Relaxed surfaces of MnTe2 (P-3m1)

Miller indices refer to the conventional cell with roughly a = 3.9 Å, c = 6.0 Å. A slab's termination, or an adsorbate's site, needn't be the most stable one. Unless it was free, the lattice is the bulk crystal's, which may come from another functional.

A (0001) slab (3 Mn and 6 Te atoms, net moment 9.4 μB), relaxed in r2SCAN+rVV10:
9
Lattice="3.9163 0 0 -1.9582 3.3916 0 0 0 29.1737" pbc="T T F"
Te 1.958 1.131 7.159
Mn 0 0 8.659
Te 0 2.261 10.169
Te 1.958 1.131 13.074
Mn 0 0 14.587
Te 0 2.261 16.099
Te 1.958 1.131 19.005
Mn 0 0 20.515
Te 0 2.261 22.015
